Relaxed structures from a DFT study of Mo on Te's site beside a vacancy of Te in the same plane in free-standing monolayer 2H-MoTe2

They can include metastable forms and reference structures, such as a clean host or a free molecule. Learned potentials proposed many of the starting structures, and made any amorphous part.

A slab (Mo37Te70, charge +2), relaxed in r2SCAN+rVV10:
107
Lattice="21.2375 0 0 -10.6187 18.3922 0 0 0 20" pbc="T T F"
Te -1.824 5.278 7.914
Te -8.755 17.27 8.229
Te 3.432 2.076 8.337
Te 17.738 2.052 8.348
Te 1.718 5.12 8.265
Te 15.911 5.162 8.327
Te -3.58 8.218 8.302
Te 0.015 8.194 8.266
Te 8.779 17.272 8.25
Te 14.179 2.08 8.424
Te 5.273 5.129 8.393
Te 12.365 5.122 8.447
Te 3.555 8.148 8.376
Te 14.133 8.181 8.419
Te -5.309 11.242 8.412
Te 1.791 11.243 8.425
Te 12.376 11.221 8.448
Te -1.761 11.272 8.375
Te -7.045 14.259 8.397
Te -3.525 14.321 8.424
Te 0.019 14.33 8.437
Te 10.619 14.275 8.442
Te -5.324 17.393 8.437
Te -1.77 17.399 8.44
Te 5.331 17.379 8.431
Te -0.141 1.965 8.507
Te 7.026 2.08 8.455
Te 10.601 2.07 8.458
Te 8.819 5.121 8.463
Te 7.06 8.159 8.475
Te 10.595 8.168 8.464
Te 5.312 11.227 8.457
Te 8.831 11.215 8.461
Te 3.562 14.313 8.459
Te 7.091 14.28 8.482
Te 1.789 17.4 8.466
Mo -0.196 5.995 9.915
Mo -1.813 3.578 9.953
Mo -3.417 6.106 9.996
Mo 10.641 18.06 10.017
Mo 1.611 3.148 10.089
Mo 16.03 3.138 10.137
Mo 3.454 6.079 10.124
Mo -1.761 9.152 10.094
Mo 7.057 0.026 10.228
Mo 10.615 0.027 10.247
Mo 14.224 0.045 10.234
Mo 3.423 0.05 10.158
Mo 5.152 3.096 10.194
Mo 12.403 3.085 10.238
Mo 14.186 6.141 10.207
Mo 1.762 9.118 10.151
Mo 5.269 9.174 10.248
Mo 12.384 9.181 10.247
Mo 15.933 9.18 10.189
Mo -7.071 12.248 10.226
Mo -0.002 12.25 10.203
Mo 10.605 12.241 10.247
Mo -3.528 12.251 10.202
Mo 3.55 12.253 10.247
Mo -8.804 15.318 10.176
Mo -5.325 15.32 10.21
Mo -1.765 15.346 10.229
Mo 1.791 15.336 10.246
Mo 8.879 15.397 10.221
Mo 7.171 18.352 10.197
Mo 8.812 3.09 10.255
Mo 7.017 6.105 10.26
Mo 10.599 6.132 10.262
Mo 8.835 9.186 10.271
Mo 7.077 12.233 10.272
Mo 5.333 15.36 10.253
Mo -0.722 1.684 11.278
Te -0.042 7.941 11.818
Te 3.282 2.129 11.943
Te 17.896 2.163 11.902
Te 16.112 5.163 11.897
Te -3.456 8.074 11.892
Te 6.968 2.083 12.003
Te 10.614 2.069 12.038
Te 14.258 2.121 11.984
Te 5.148 5.094 12.004
Te 12.422 5.123 12.031
Te 3.456 8.074 11.973
Te 14.189 8.169 12.019
Te -5.281 11.211 12.003
Te -1.76 11.159 11.961
Te 1.747 11.162 11.983
Te 12.399 11.232 12.036
Te -7.07 14.298 12.017
Te -3.54 14.301 12.005
Te 0.003 14.291 12.016
Te 3.555 14.309 12.043
Te 7.115 14.324 12.029
Te 10.655 14.32 11.993
Te -8.877 17.377 11.985
Te -5.387 17.412 11.965
Te -1.79 17.39 12.031
Te 1.803 17.407 12.021
Te 5.367 17.423 12.033
Te -0.022 4.266 12.063
Te 8.81 5.111 12.059
Te 7.038 8.155 12.05
Te 10.617 8.167 12.062
Te 5.284 11.215 12.06
Te 8.848 11.229 12.072
Te 8.911 17.463 12.086

A slab (Mo37Te70, charge +2, net moment 2 μB), relaxed in r2SCAN+rVV10:
107
Lattice="21.2375 0 0 -10.6187 18.3922 0 0 0 20" pbc="T T F"
Te -1.831 5.269 7.908
Te -8.755 17.281 8.23
Te 8.765 17.263 8.243
Te 17.728 2.044 8.346
Te 1.717 5.113 8.28
Te 15.907 5.155 8.322
Te -3.581 8.212 8.284
Te 0.033 8.175 8.294
Te 3.545 8.2 8.336
Te 3.422 2.094 8.388
Te 14.175 2.073 8.425
Te 5.311 5.09 8.36
Te 12.37 5.115 8.441
Te 14.139 8.18 8.422
Te -5.308 11.241 8.419
Te -1.76 11.25 8.405
Te 5.314 11.238 8.449
Te 12.382 11.221 8.442
Te 1.787 11.259 8.417
Te -7.046 14.264 8.413
Te -3.529 14.318 8.436
Te 0.011 14.326 8.45
Te 10.622 14.276 8.44
Te 5.32 17.374 8.423
Te -0.153 1.959 8.491
Te 7.039 2.063 8.454
Te 10.604 2.06 8.462
Te 8.834 5.11 8.456
Te 7.066 8.159 8.454
Te 10.601 8.164 8.457
Te 8.836 11.218 8.451
Te 3.555 14.316 8.463
Te 7.086 14.28 8.47
Te -5.331 17.402 8.463
Te -1.773 17.391 8.458
Te 1.784 17.395 8.47
Mo -0.226 5.953 9.928
Mo -1.821 3.568 9.958
Mo -3.421 6.121 9.985
Mo 10.624 18.045 10.01
Mo 16.028 3.134 10.135
Mo 1.528 3.163 10.128
Mo 3.53 6.141 10.073
Mo -1.769 9.095 10.103
Mo 7.062 0.03 10.247
Mo 14.223 0.037 10.236
Mo 3.402 0.051 10.179
Mo 5.199 3.083 10.209
Mo 12.404 3.083 10.239
Mo 7.026 6.104 10.235
Mo 14.186 6.134 10.203
Mo -5.288 9.172 10.191
Mo 1.764 9.157 10.163
Mo 5.269 9.176 10.224
Mo 12.385 9.185 10.242
Mo -3.537 12.249 10.215
Mo 0.014 12.248 10.217
Mo 10.612 12.24 10.241
Mo 14.163 12.242 10.232
Mo 3.546 12.252 10.245
Mo -8.815 15.333 10.182
Mo -5.324 15.319 10.226
Mo -1.77 15.336 10.246
Mo 5.336 15.361 10.25
Mo 8.874 15.387 10.216
Mo 7.158 18.339 10.193
Mo 10.62 0.022 10.258
Mo 8.817 3.081 10.255
Mo 10.61 6.128 10.255
Mo 8.836 9.186 10.256
Mo 7.082 12.24 10.262
Mo 1.786 15.338 10.254
Mo -0.729 1.665 11.264
Te -0.011 7.921 11.827
Te 17.887 2.143 11.9
Te 3.282 2.156 11.944
Te 16.114 5.159 11.892
Te -3.457 8.052 11.913
Te 6.992 2.078 12.027
Te 10.617 2.07 12.043
Te 14.258 2.118 11.984
Te 5.164 5.11 11.995
Te 8.81 5.117 12.047
Te 12.424 5.121 12.031
Te 3.47 8.089 11.975
Te 7.035 8.151 12.027
Te 14.189 8.165 12.012
Te -1.759 11.134 11.955
Te -5.284 11.202 12.01
Te 1.755 11.181 12.006
Te 5.292 11.207 12.044
Te 12.397 11.227 12.04
Te -7.08 14.299 12.02
Te -3.545 14.294 12.024
Te 0.002 14.289 12.03
Te 3.559 14.307 12.041
Te 7.113 14.319 12.028
Te 10.65 14.314 11.992
Te -8.896 17.387 11.999
Te -5.394 17.417 11.978
Te -1.786 17.385 12.045
Te 1.805 17.404 12.032
Te 5.362 17.415 12.037
Te -0.065 4.258 12.092
Te 10.614 8.167 12.052
Te 8.849 11.224 12.062
Te 8.901 17.449 12.08

A slab (Mo37Te70, charge +2), relaxed in r2SCAN+rVV10:
107
Lattice="21.2375 0 0 -10.6187 18.3922 0 0 0 20" pbc="T T F"
Te 0.014 2.017 7.901
Te -1.803 5.169 7.993
Te 17.694 2.03 8.209
Te 1.718 5.167 8.228
Te 3.576 2.012 8.285
Te 15.933 5.147 8.319
Te -3.575 8.177 8.3
Te 0.019 8.182 8.302
Te -8.819 17.344 8.318
Te 7.089 2.063 8.435
Te 14.128 8.172 8.419
Te -5.319 11.242 8.397
Te 1.798 11.237 8.438
Te 12.366 11.229 8.446
Te -1.754 11.26 8.386
Te -7.07 14.29 8.409
Te -3.513 14.306 8.41
Te 0.037 14.317 8.442
Te 10.602 14.287 8.414
Te -5.249 17.351 8.363
Te -1.73 17.387 8.445
Te 5.323 17.372 8.431
Te 8.846 17.387 8.382
Te 10.636 2.068 8.468
Te 14.199 2.077 8.456
Te 5.254 5.128 8.46
Te 8.823 5.122 8.494
Te 12.376 5.122 8.453
Te 3.535 8.128 8.479
Te 7.058 8.163 8.496
Te 10.589 8.17 8.477
Te 5.314 11.216 8.5
Te 8.831 11.222 8.489
Te 3.569 14.305 8.486
Te 7.089 14.298 8.474
Te 1.803 17.39 8.46
Mo -1.578 3.131 9.777
Mo 1.55 3.015 9.906
Mo -0.182 6.01 9.945
Mo 0.04 0.266 10.046
Mo -3.408 6.063 9.99
Mo 16.126 3.135 10.123
Mo -1.778 9.133 10.098
Mo -7.08 18.37 10.102
Mo 7.072 0.007 10.21
Mo 14.222 0.023 10.241
Mo 17.753 0.107 10.151
Mo 5.243 3.062 10.187
Mo 3.371 6.023 10.219
Mo 14.207 6.126 10.206
Mo -5.298 9.174 10.172
Mo 1.732 9.153 10.202
Mo 12.381 9.19 10.249
Mo -3.539 12.246 10.192
Mo 0.014 12.246 10.216
Mo 14.158 12.252 10.214
Mo -5.299 15.336 10.191
Mo -1.754 15.324 10.225
Mo 12.365 15.344 10.17
Mo 8.891 15.375 10.22
Mo 10.652 0.022 10.254
Mo 8.841 3.066 10.265
Mo 12.424 3.097 10.254
Mo 7.021 6.123 10.287
Mo 10.621 6.137 10.277
Mo 5.288 9.16 10.295
Mo 8.832 9.182 10.294
Mo 3.541 12.244 10.275
Mo 7.084 12.265 10.288
Mo 10.615 12.274 10.253
Mo 1.793 15.345 10.259
Mo 5.354 15.364 10.265
Mo -0.145 2.272 11.571
Te 3.315 2.051 11.834
Te 18.085 2.263 11.867
Te 1.266 4.87 11.912
Te 16.132 5.141 11.914
Te -3.476 8.049 11.881
Te -0.093 7.988 11.863
Te -8.89 17.474 11.884
Te 8.945 17.548 11.927
Te 7.012 2.044 12.012
Te 14.324 2.125 11.967
Te 5.181 5.06 12.024
Te 12.449 5.126 12.046
Te 3.443 8.082 12.023
Te 14.199 8.166 12.007
Te -5.29 11.208 11.991
Te -1.774 11.157 11.953
Te 1.739 11.185 12.03
Te 12.404 11.246 12.037
Te -7.086 14.33 11.979
Te -3.541 14.29 11.996
Te 0.005 14.29 12.025
Te 10.643 14.347 12.026
Te -5.342 17.387 11.972
Te -1.77 17.378 12.017
Te 1.818 17.404 12.046
Te 5.407 17.457 12.018
Te 10.647 2.062 12.052
Te 8.828 5.102 12.065
Te 7.05 8.151 12.099
Te 10.629 8.173 12.077
Te 5.299 11.226 12.081
Te 8.86 11.247 12.076
Te 3.565 14.32 12.052
Te 7.13 14.356 12.053

A slab (Mo37Te70, net moment 2 μB), relaxed in r2SCAN+rVV10:
107
Lattice="21.2375 0 0 -10.6187 18.3922 0 0 0 20" pbc="T T F"
Te -1.828 5.305 7.916
Te 1.751 5.093 8.243
Te -3.566 8.267 8.242
Te -8.751 17.279 8.225
Te 3.429 2.084 8.349
Te 17.734 2.067 8.34
Te 5.318 5.087 8.338
Te 15.864 5.131 8.25
Te 0.02 8.187 8.279
Te 3.546 8.195 8.304
Te 8.782 17.272 8.271
Te -0.159 1.961 8.436
Te 7.039 2.06 8.431
Te 10.605 2.053 8.437
Te 14.176 2.063 8.408
Te 8.835 5.104 8.427
Te 12.359 5.108 8.411
Te 7.061 8.159 8.438
Te 10.595 8.164 8.43
Te 14.135 8.181 8.382
Te 5.309 11.24 8.437
Te 8.832 11.222 8.434
Te 12.381 11.229 8.419
Te -5.305 11.262 8.385
Te -1.753 11.28 8.359
Te 1.784 11.255 8.407
Te -7.035 14.267 8.378
Te -3.52 14.329 8.411
Te 0.018 14.335 8.431
Te 3.552 14.316 8.444
Te 10.619 14.287 8.437
Te -5.32 17.398 8.432
Te -1.766 17.394 8.433
Te 5.326 17.372 8.424
Te 7.077 14.28 8.457
Te 1.787 17.393 8.453
Mo -1.767 3.586 9.941
Mo -0.133 5.936 9.899
Mo -3.527 6.139 9.906
Mo 3.522 6.138 10.04
Mo 10.655 18.103 10.014
Mo 3.427 0.045 10.149
Mo 1.535 3.124 10.083
Mo 16.01 3.151 10.11
Mo 1.773 9.143 10.134
Mo -5.296 9.193 10.14
Mo -1.763 9.173 10.08
Mo 7.07 0.025 10.219
Mo 10.62 0.02 10.236
Mo 14.213 0.033 10.221
Mo 5.2 3.079 10.179
Mo 8.821 3.076 10.228
Mo 12.398 3.078 10.211
Mo 7.037 6.095 10.207
Mo 10.605 6.125 10.225
Mo 14.183 6.125 10.156
Mo 5.257 9.173 10.2
Mo 8.835 9.186 10.231
Mo 12.384 9.183 10.206
Mo 7.079 12.24 10.246
Mo 10.61 12.234 10.219
Mo -7.067 12.253 10.2
Mo -3.523 12.26 10.182
Mo -0.001 12.26 10.192
Mo 3.541 12.262 10.226
Mo -8.782 15.318 10.16
Mo -5.316 15.317 10.198
Mo -1.764 15.346 10.222
Mo 1.789 15.339 10.237
Mo 5.322 15.343 10.24
Mo 8.848 15.373 10.212
Mo 7.151 18.37 10.179
Mo -0.725 1.738 11.231
Te -0.029 7.932 11.776
Te -3.471 8.066 11.844
Te 3.281 2.145 11.907
Te 17.889 2.175 11.87
Te 16.098 5.17 11.878
Te -1.76 11.166 11.946
Te 6.99 2.076 11.993
Te 10.618 2.069 12.017
Te 14.255 2.121 11.957
Te 5.163 5.107 11.956
Te 8.813 5.112 12.019
Te 12.429 5.125 11.992
Te 3.456 8.071 11.952
Te 7.031 8.146 11.995
Te 10.619 8.165 12.018
Te 14.197 8.163 11.96
Te -5.279 11.203 11.969
Te 1.746 11.17 11.968
Te 5.284 11.2 12.019
Te 8.85 11.222 12.037
Te 12.404 11.225 12.002
Te -7.063 14.292 12
Te -3.539 14.298 11.993
Te 0.003 14.293 12.007
Te 3.549 14.302 12.031
Te 7.099 14.31 12.021
Te 10.657 14.316 11.961
Te -8.867 17.368 11.965
Te -5.383 17.413 11.95
Te -1.784 17.389 12.022
Te 1.803 17.406 12.015
Te 5.366 17.416 12.012
Te 8.908 17.445 12.036
Te -0.016 4.287 12.084

A slab (Mo37Te70), relaxed in r2SCAN+rVV10:
107
Lattice="21.2375 0 0 -10.6187 18.3922 0 0 0 20" pbc="T T F"
Te -1.847 5.267 7.9
Te 1.782 5.161 7.953
Te -3.604 8.226 8.242
Te -0.01 8.161 8.222
Te 8.783 17.328 8.233
Te 7.084 2.037 8.348
Te 3.469 2.065 8.325
Te 17.755 2.055 8.339
Te 5.349 5.095 8.256
Te 15.869 5.138 8.252
Te 3.572 8.143 8.277
Te 1.785 11.238 8.327
Te -1.773 11.256 8.324
Te -8.79 17.348 8.279
Te 10.62 2.045 8.372
Te 14.166 2.061 8.351
Te 8.849 5.113 8.372
Te 12.368 5.118 8.373
Te 7.084 8.177 8.363
Te 10.606 8.179 8.393
Te 14.129 8.195 8.362
Te 5.317 11.243 8.376
Te 8.842 11.24 8.407
Te 12.38 11.25 8.41
Te -5.321 11.268 8.372
Te -7.064 14.3 8.386
Te -3.538 14.324 8.385
Te 0.013 14.31 8.384
Te 3.562 14.309 8.395
Te 7.1 14.304 8.43
Te 10.619 14.314 8.421
Te -5.329 17.396 8.413
Te -1.762 17.374 8.384
Te 1.793 17.38 8.398
Te 5.343 17.387 8.391
Te -0.024 2.199 8.816
Mo -0.031 5.842 9.768
Mo 3.458 5.952 9.932
Mo -3.502 6.082 9.927
Mo -2.039 3.674 10.017
Mo -1.804 9.145 10.038
Mo 1.772 9.129 10.044
Mo 5.269 3.066 10.096
Mo 15.976 3.114 10.083
Mo 2.017 3.545 10.105
Mo 7.038 6.124 10.135
Mo 14.175 6.138 10.135
Mo 5.302 9.173 10.134
Mo 15.918 9.199 10.131
Mo 0.009 12.226 10.138
Mo 10.558 18.113 10.053
Mo 7.084 0.025 10.173
Mo 10.626 0.013 10.177
Mo 14.208 0.035 10.174
Mo 3.466 0.062 10.162
Mo 8.839 3.068 10.161
Mo 12.394 3.073 10.161
Mo 10.608 6.132 10.179
Mo 8.836 9.187 10.19
Mo 12.379 9.193 10.187
Mo 3.537 12.24 10.166
Mo 7.071 12.245 10.205
Mo -7.074 12.272 10.194
Mo -3.527 12.258 10.156
Mo 10.606 12.262 10.205
Mo -8.82 15.348 10.172
Mo -5.316 15.333 10.187
Mo -1.763 15.331 10.179
Mo 1.789 15.325 10.182
Mo 5.325 15.352 10.198
Mo 8.87 15.417 10.192
Mo 7.156 18.351 10.187
Mo -0.855 1.706 11.344
Te -0.021 7.845 11.649
Te 3.46 7.98 11.804
Te -3.485 8.053 11.831
Te 7.032 2.082 11.936
Te 14.216 2.106 11.925
Te 17.775 2.158 11.946
Te 5.157 5.087 11.884
Te 16.076 5.14 11.857
Te -1.752 11.14 11.901
Te 1.753 11.123 11.907
Te -5.345 17.423 11.942
Te 10.618 2.062 11.96
Te 3.445 2.19 11.96
Te 0.04 4.202 11.951
Te 8.801 5.112 11.95
Te 12.415 5.119 11.951
Te 7.033 8.146 11.954
Te 10.609 8.164 11.984
Te 14.182 8.167 11.951
Te -5.28 11.216 11.956
Te 5.273 11.188 11.97
Te 8.837 11.224 12
Te 12.395 11.236 11.987
Te -7.073 14.319 11.991
Te -3.529 14.295 11.967
Te 0.01 14.264 11.951
Te 3.546 14.282 11.972
Te 7.099 14.317 11.977
Te 10.639 14.331 11.968
Te -8.885 17.433 11.966
Te -1.769 17.381 11.97
Te 1.797 17.389 11.959
Te 5.335 17.404 11.984
Te 8.867 17.457 12.1

A slab (Mo37Te70, net moment 4 μB), relaxed in r2SCAN+rVV10:
107
Lattice="21.2375 0 0 -10.6187 18.3922 0 0 0 20" pbc="T T F"
Te -1.838 5.271 7.921
Te 1.755 5.101 8.194
Te 15.861 5.112 8.241
Te -3.565 8.259 8.235
Te -8.75 17.296 8.215
Te 5.321 5.076 8.32
Te 0.016 8.164 8.276
Te 3.547 8.201 8.285
Te 8.758 17.293 8.25
Te -0.161 1.989 8.405
Te 10.606 2.048 8.431
Te 3.423 2.084 8.362
Te 7.044 2.053 8.424
Te 14.177 2.058 8.411
Te 17.74 2.06 8.351
Te 8.837 5.1 8.419
Te 12.362 5.104 8.406
Te 7.062 8.158 8.419
Te 10.597 8.162 8.414
Te 14.139 8.176 8.375
Te 5.307 11.243 8.42
Te 8.832 11.225 8.416
Te 12.382 11.231 8.408
Te -5.307 11.262 8.373
Te -1.757 11.271 8.358
Te 1.779 11.252 8.397
Te -7.043 14.277 8.377
Te -3.525 14.326 8.41
Te 0.013 14.33 8.425
Te 3.548 14.318 8.436
Te 7.077 14.292 8.447
Te 10.617 14.293 8.405
Te -5.319 17.4 8.429
Te -1.767 17.389 8.433
Te 5.318 17.38 8.414
Te 1.783 17.389 8.451
Mo -0.128 5.888 9.881
Mo 17.694 6.13 9.898
Mo -1.775 3.567 9.973
Mo 3.529 6.143 10.015
Mo 10.63 18.1 9.988
Mo 16.019 3.141 10.112
Mo 1.519 3.183 10.069
Mo 1.773 9.137 10.122
Mo -5.295 9.195 10.131
Mo -1.762 9.159 10.075
Mo -8.81 15.325 10.148
Mo 3.436 0.041 10.152
Mo 7.068 0.022 10.219
Mo 10.618 0.018 10.234
Mo 14.209 0.025 10.22
Mo 5.208 3.074 10.172
Mo 8.823 3.072 10.222
Mo 12.393 3.075 10.208
Mo 7.033 6.098 10.191
Mo 10.606 6.127 10.214
Mo 14.191 6.118 10.15
Mo 5.26 9.172 10.183
Mo 8.837 9.187 10.213
Mo 12.382 9.181 10.193
Mo 7.078 12.239 10.227
Mo 10.608 12.249 10.201
Mo -7.067 12.254 10.19
Mo -3.531 12.253 10.177
Mo -0.003 12.255 10.187
Mo 3.541 12.259 10.214
Mo -5.319 15.324 10.195
Mo -1.766 15.34 10.22
Mo 1.783 15.334 10.233
Mo 5.316 15.355 10.229
Mo 8.873 15.383 10.187
Mo 7.131 18.369 10.189
Mo -0.715 1.664 11.278
Te -0.024 7.903 11.763
Te -3.475 8.059 11.835
Te 3.273 2.16 11.896
Te 17.88 2.165 11.921
Te 5.16 5.11 11.94
Te 16.1 5.157 11.882
Te 3.459 8.071 11.935
Te 14.197 8.161 11.948
Te -1.763 11.157 11.938
Te 6.994 2.077 11.99
Te 10.617 2.068 12.015
Te 14.254 2.118 11.953
Te 8.811 5.115 12.006
Te 12.429 5.125 11.983
Te 7.032 8.148 11.979
Te 10.616 8.168 12.006
Te -5.286 11.203 11.965
Te 1.748 11.164 11.957
Te 5.288 11.201 12.003
Te 8.85 11.226 12.017
Te 12.398 11.228 11.985
Te -7.079 14.3 11.984
Te -3.545 14.292 11.988
Te 0 14.286 12.005
Te 3.55 14.299 12.021
Te 7.11 14.319 11.993
Te 10.65 14.319 11.96
Te -8.887 17.385 11.951
Te -5.382 17.413 11.955
Te -1.785 17.384 12.02
Te 1.797 17.399 12.013
Te 5.353 17.41 12.019
Te 8.892 17.442 12.048
Te -0.039 4.273 12.079

A slab (Mo37Te70, net moment 2 μB), relaxed in r2SCAN+rVV10:
107
Lattice="21.2375 0 0 -10.6187 18.3922 0 0 0 20" pbc="T T F"
Te -1.769 5.247 7.893
Te 17.591 1.994 8.088
Te 1.749 5.11 8.225
Te 3.612 1.994 8.261
Te -0.094 2.084 8.28
Te 15.873 5.142 8.283
Te -3.583 8.183 8.313
Te 0.025 8.178 8.343
Te -8.81 17.337 8.307
Te 7.107 2.043 8.42
Te 14.127 2.054 8.4
Te 12.34 5.126 8.428
Te 14.11 8.197 8.403
Te -5.319 11.252 8.411
Te -1.753 11.252 8.397
Te -7.07 14.286 8.42
Te -3.51 14.297 8.424
Te -5.261 17.345 8.404
Te -1.729 17.363 8.44
Te 8.87 17.383 8.366
Te 10.614 2.047 8.457
Te 5.256 5.116 8.476
Te 8.808 5.122 8.483
Te 3.531 8.128 8.486
Te 7.044 8.172 8.507
Te 10.57 8.185 8.488
Te 1.796 11.229 8.47
Te 5.306 11.223 8.538
Te 8.819 11.238 8.509
Te 12.357 11.248 8.464
Te 0.04 14.302 8.47
Te 3.573 14.304 8.505
Te 7.089 14.306 8.502
Te 10.597 14.312 8.473
Te 1.803 17.368 8.46
Te 5.365 17.385 8.494
Mo 19.124 3.361 9.733
Mo -3.44 6 9.94
Mo -0.144 5.985 9.949
Mo 1.797 3.063 9.982
Mo 0.046 0.028 10.091
Mo 3.525 -0.001 10.124
Mo 16.02 3.092 10.072
Mo -1.789 9.147 10.118
Mo 7.104 0.002 10.213
Mo 10.647 0 10.248
Mo 14.192 0.048 10.233
Mo 17.838 0.186 10.167
Mo 5.282 3.022 10.181
Mo 12.401 3.092 10.226
Mo 3.369 6.038 10.223
Mo 14.166 6.14 10.169
Mo 1.746 9.145 10.228
Mo 12.374 9.197 10.249
Mo 15.914 9.18 10.167
Mo -3.529 12.242 10.206
Mo 0.003 12.232 10.24
Mo -7.077 12.258 10.23
Mo -5.296 15.308 10.208
Mo -1.756 15.321 10.238
Mo -8.83 15.353 10.197
Mo 8.836 3.062 10.252
Mo 7.03 6.126 10.286
Mo 10.601 6.132 10.265
Mo 5.275 9.152 10.313
Mo 8.813 9.195 10.306
Mo 3.528 12.257 10.303
Mo 7.084 12.277 10.319
Mo 10.604 12.269 10.278
Mo 1.801 15.34 10.275
Mo 5.35 15.345 10.294
Mo 8.852 15.411 10.256
Mo -0.381 2.364 11.17
Te -3.497 7.993 11.849
Te 3.422 2.035 11.905
Te 17.946 2.322 11.944
Te 16.085 5.116 11.87
Te -0.11 7.952 11.868
Te 7.039 2.034 12.016
Te 10.64 2.056 12.03
Te 14.27 2.13 11.962
Te 1.333 4.861 11.951
Te 5.186 5.046 12.006
Te 12.434 5.126 12.019
Te 14.188 8.156 11.996
Te -1.783 11.147 11.979
Te -5.288 11.196 11.997
Te 12.403 11.244 12.046
Te -7.074 14.318 12.008
Te -3.535 14.281 12.012
Te 0.005 14.285 12.035
Te 10.642 14.363 12.026
Te -5.332 17.383 11.96
Te -1.761 17.37 12.027
Te 1.819 17.407 12.047
Te -8.85 17.451 11.954
Te 5.432 17.503 11.982
Te 8.946 17.571 12.005
Te 8.825 5.095 12.06
Te 3.439 8.068 12.05
Te 7.043 8.144 12.107
Te 10.62 8.17 12.067
Te 1.731 11.174 12.053
Te 5.29 11.223 12.096
Te 8.854 11.248 12.101
Te 3.559 14.327 12.084
Te 7.121 14.365 12.092

A slab (Mo37Te70, net moment 2 μB), relaxed in r2SCAN+rVV10:
107
Lattice="21.2375 0 0 -10.6187 18.3922 0 0 0 20" pbc="T T F"
Te 0.067 1.94 7.894
Te 17.643 2.017 8.219
Te -1.796 5.16 8.186
Te 3.633 1.975 8.269
Te 1.729 5.112 8.269
Te 15.889 5.119 8.332
Te -3.568 8.244 8.328
Te 0.003 8.235 8.338
Te 7.11 2.041 8.448
Te -5.323 11.262 8.442
Te -1.761 11.276 8.44
Te -7.075 14.295 8.45
Te -3.514 14.307 8.45
Te -8.824 17.335 8.363
Te -5.24 17.33 8.385
Te 5.315 17.362 8.444
Te 8.859 17.371 8.382
Te 10.634 2.051 8.483
Te 14.175 2.059 8.471
Te 5.273 5.115 8.45
Te 8.828 5.114 8.508
Te 12.364 5.113 8.473
Te 3.519 8.123 8.507
Te 7.053 8.163 8.518
Te 10.59 8.171 8.502
Te 14.133 8.175 8.463
Te 1.789 11.237 8.485
Te 5.307 11.215 8.525
Te 8.832 11.225 8.521
Te 12.368 11.236 8.486
Te 0.031 14.311 8.477
Te 3.561 14.297 8.512
Te 7.091 14.297 8.502
Te 10.61 14.288 8.451
Te -1.727 17.37 8.467
Te 1.791 17.373 8.48
Mo -1.516 2.962 9.798
Mo 1.626 2.912 9.906
Mo 0.033 0.24 10.047
Mo -0.101 6.122 9.999
Mo -3.541 6.151 10.022
Mo 17.752 0.076 10.149
Mo -7.045 18.368 10.12
Mo 5.266 3.053 10.183
Mo 16.058 3.11 10.157
Mo 3.421 5.999 10.221
Mo 14.184 6.105 10.228
Mo -5.295 9.201 10.21
Mo -1.783 9.179 10.172
Mo 1.717 9.156 10.244
Mo -3.544 12.266 10.239
Mo -5.297 15.335 10.229
Mo 12.37 15.34 10.213
Mo 8.893 15.374 10.241
Mo -3.536 18.38 10.229
Mo 10.646 0.01 10.275
Mo 14.198 0.008 10.253
Mo 8.848 3.055 10.277
Mo 12.405 3.083 10.27
Mo 7.024 6.108 10.293
Mo 10.614 6.132 10.295
Mo 5.281 9.159 10.313
Mo 8.83 9.178 10.315
Mo 12.373 9.192 10.277
Mo 3.541 12.245 10.305
Mo -7.082 12.264 10.257
Mo 0.008 12.261 10.262
Mo 7.077 12.261 10.313
Mo 10.613 12.275 10.287
Mo -1.753 15.325 10.261
Mo 1.786 15.338 10.286
Mo 5.342 15.355 10.282
Mo -0.108 2.414 11.61
Te 3.362 2.029 11.848
Te 18.056 2.228 11.838
Te 1.36 4.865 11.897
Te -3.504 8.084 11.944
Te -8.893 17.504 11.901
Te 8.951 17.565 11.937
Te 7.019 2.036 12.017
Te 14.285 2.096 11.991
Te 5.202 5.041 12.036
Te 16.087 5.123 11.954
Te -0.093 8.033 11.95
Te 3.444 8.056 12.031
Te 14.195 8.156 12.02
Te -5.3 11.222 12.033
Te -1.78 11.196 12.011
Te -7.089 14.34 12.022
Te -3.542 14.304 12.038
Te -5.335 17.386 11.999
Te -1.768 17.377 12.045
Te 5.408 17.454 12.017
Te 10.64 2.052 12.071
Te 8.825 5.093 12.075
Te 12.432 5.115 12.064
Te 7.044 8.139 12.106
Te 10.624 8.167 12.097
Te 1.744 11.188 12.063
Te 5.296 11.218 12.104
Te 8.853 11.243 12.098
Te 12.397 11.245 12.068
Te 0.007 14.299 12.065
Te 3.565 14.32 12.077
Te 7.128 14.36 12.067
Te 10.635 14.354 12.056
Te 1.812 17.396 12.068
